Relaxed surfaces of Fe5IrSi2 (P-4m2)

Miller indices refer to the conventional cell with roughly a = 4.0 Å, c = 5.7 Å. A slab's termination, or an adsorbate's site, needn't be the most stable one. Unless it was free, the lattice is the bulk crystal's, which may come from another functional.

A (100) slab (15 Fe, 3 Ir and 6 Si atoms, net moment 37.4 μB), relaxed in r2SCAN with the first 8 atoms held:
24
Lattice="4.0453 0 0 0 5.6969 0 0 0 24.4333" pbc="T T F"
Fe 2.023 0 11.205
Si 0 1.395 11.205
Fe 2.023 2.848 11.205
Fe 0 4.371 11.205
Fe 0 0 13.228
Fe 2.023 1.326 13.228
Ir 0 2.848 13.228
Si 2.023 4.302 13.228
Fe 2.023 0.065 7.144
Si 0 1.404 7.121
Fe 0 4.363 7.09
Fe 2.023 2.816 7.21
Fe 0 5.685 9.143
Fe 2.023 1.318 9.23
Ir 0 2.855 9.166
Si 2.023 4.32 9.202
Si 0 1.388 15.248
Fe 2.023 2.826 15.233
Fe 0 4.389 15.243
Fe 2.023 0.006 15.282
Ir 0 2.822 17.195
Fe 2.023 1.303 17.276
Si 2.023 4.192 17.267
Fe 0 5.586 17.36

A (112) slab (30 Fe, 6 Ir and 12 Si atoms, net moment 74.1 μB), relaxed in r2SCAN:
48
Lattice="5.721 0 0 0 8.0737 0 0 0 24.5515" pbc="T T F"
Fe 1.385 7.968 7.129
Fe 2.9 1.993 7.244
Si 4.285 4.002 7.246
Fe 2.954 6.053 7.158
Si 4.351 8.07 7.183
Ir 5.718 2.014 7.306
Fe 1.504 4.082 7.262
Fe 5.684 6.034 7.272
Fe 2.842 4.015 9.242
Fe 0.003 4.055 9.225
Si 1.456 6.011 9.22
Fe 4.256 5.972 9.208
Fe 0.001 8.025 9.232
Ir 2.843 8.068 9.213
Si 1.388 2.028 9.298
Fe 4.278 2.077 9.35
Fe 1.417 3.944 11.199
Si 4.277 4.001 11.24
Fe 1.429 0.048 11.323
Fe 2.851 1.996 11.283
Fe 5.708 1.999 11.276
Fe 2.848 6.033 11.27
Ir 5.72 6.034 11.268
Si 4.275 8.069 11.27
Fe 4.29 1.911 13.229
Si 1.414 1.963 13.281
Ir 2.859 3.998 13.284
Fe 5.709 3.999 13.281
Si 1.416 6.032 13.312
Fe 2.848 8.034 13.276
Fe 5.711 8.037 13.268
Fe 4.278 6.089 13.352
Fe 1.417 7.955 15.202
Fe 2.862 2.007 15.319
Ir 5.704 1.964 15.338
Si 4.316 4.022 15.332
Fe 1.396 4.061 15.344
Fe 2.863 5.978 15.327
Fe 5.702 6.018 15.309
Si 4.248 8.004 15.253
Ir 2.857 8.019 17.245
Fe 2.824 3.999 17.279
Si 1.425 6.03 17.305
Fe 4.364 5.95 17.289
Fe 0.039 8.04 17.308
Si 1.491 1.963 17.369
Fe 4.246 2.064 17.422
Fe 0.094 3.98 17.394

A (101) slab (20 Fe, 4 Ir and 8 Si atoms, net moment 49.1 μB), relaxed in r2SCAN with the first 10 atoms held:
32
Lattice="4.0453 0 0 0 6.9871 0 0 0 27.5134" pbc="T T F"
Fe 2.023 1.132 12.108
Ir 0 4.625 12.108
Si 0 2.269 12.915
Si 2.023 5.81 12.949
Fe 2.023 3.454 13.757
Fe 0 6.948 13.757
Fe 2.023 1.042 14.524
Fe 0 4.696 14.638
Ir 0 2.283 15.406
Fe 2.023 5.777 15.406
Fe 2.023 1.206 7.493
Fe 0 2.584 7.987
Fe 2.023 5.545 8.006
Ir 0 0.048 8.721
Fe 2.023 3.388 8.938
Si 0 4.67 9.495
Si 2.023 1.095 9.788
Fe 0 2.34 10.413
Fe 2.023 5.736 10.4
Fe 0 0.045 11.3
Fe 2.023 3.368 11.294
Si 0 6.912 16.244
Si 2.023 3.458 16.285
Fe 2.023 1.089 17.03
Fe 0 4.612 17.04
Fe 0 2.349 17.878
Fe 2.023 5.639 17.92
Fe 2.023 3.373 18.812
Ir 0 6.945 18.753
Si 2.023 1.045 19.444
Si 0 4.622 19.404
Fe 0 2.294 20.171

A (111) slab (40 Fe, 8 Ir and 16 Si atoms, net moment 101.7 μB), relaxed in r2SCAN:
64
Lattice="5.721 0 0 0 12.7494 0 0 0 24.5453" pbc="T T F"
Fe 2.854 0.09 7.241
Fe 0.046 0.177 7.201
Si 1.409 10.868 7.816
Fe 4.371 10.913 7.827
Fe 1.561 4.501 7.878
Si 4.255 4.352 7.992
Fe 2.854 2.415 8.345
Ir 0.026 2.522 8.431
Fe 0.019 8.919 8.431
Ir 2.84 8.965 8.488
Fe 4.235 6.851 8.861
Si 1.493 7 9.035
Fe 1.417 0.509 9.095
Si 4.339 0.589 9.141
Fe 0.033 5.112 9.675
Fe 2.829 5.091 9.739
Fe 5.701 11.432 9.734
Fe 2.874 11.462 9.704
Si 1.381 3.191 10.38
Fe 4.298 3.272 10.402
Fe 1.411 9.637 10.427
Si 4.247 9.565 10.385
Ir 5.679 7.617 10.917
Ir 2.861 1.28 11
Fe 5.71 1.267 11.023
Fe 2.868 7.608 10.968
Fe 1.417 5.663 11.612
Si 4.269 5.699 11.649
Fe 4.276 12.001 11.596
Si 1.421 12.069 11.613
Fe 2.841 3.816 12.255
Fe 5.704 3.819 12.269
Fe 2.843 10.171 12.276
Fe 5.702 10.174 12.291
Si 4.281 1.921 12.932
Fe 1.415 1.989 12.949
Si 1.409 8.291 12.896
Fe 4.277 8.327 12.933
Ir 0.001 12.71 13.545
Fe 2.85 12.722 13.523
Fe 0.007 6.382 13.577
Ir 2.818 6.373 13.628
Fe 4.272 4.353 14.119
Fe 1.438 10.718 14.143
Si 1.387 4.425 14.161
Si 4.241 10.799 14.165
Fe 0.013 2.528 14.841
Fe 2.84 2.558 14.811
Fe 5.689 8.899 14.806
Fe 2.894 8.878 14.871
Si 1.478 0.652 15.405
Fe 4.277 0.731 15.45
Si 4.353 6.99 15.511
Fe 1.375 7.139 15.685
Ir 5.7 5.025 16.058
Fe 2.879 5.071 16.114
Ir 2.887 11.468 16.114
Fe 5.714 11.574 16.201
Si 1.394 9.638 16.554
Fe 1.511 3.077 16.718
Si 4.269 3.122 16.729
Fe 4.421 9.489 16.667
Fe 2.907 1.063 17.345
Fe 5.714 1.15 17.304
